Relaxed crystal structures

LaInO (P4/nmm), relaxed in HSE06:
{"group": "P4/nmm", "origin": 2, "cell": {"a": 4.094, "c": 8.573}, "sites": [["La", "2c", 0.25, 0.25, 0.138], ["In", "2c", 0.25, 0.25, 0.5749], ["O", "2a", 0.75, 0.25, 0]]}

LaInO (P4/nmm), relaxed in HSE06:
{"group": "P4/nmm", "origin": 2, "cell": {"a": 4.213, "c": 8.377}, "sites": [["La", "2c", 0.25, 0.25, 0.1355], ["In", "2b", 0.75, 0.25, 0.5], ["O", "2a", 0.75, 0.25, 0]]}

LaMoO4 (P21/c), no spin, relaxed in HSE06:
{"group": "P2_1/n", "cell": {"a": 7.026, "b": 11.351, "c": 4.918, "beta": 125.65}, "sites": [["La", "4e", 0.0236, 0.1384, 0.2141], ["Mo", "4e", -0.029, 0.5782, 0.2719], ["O", "4e", 0.2536, 0.5387, 0.7211], ["O", "4e", 0.7841, 0.5353, 0.8076], ["O", "4e", 0.8542, 0.6898, 0.3815], ["O", "4e", 0.1218, 0.6956, 0.1724]]}
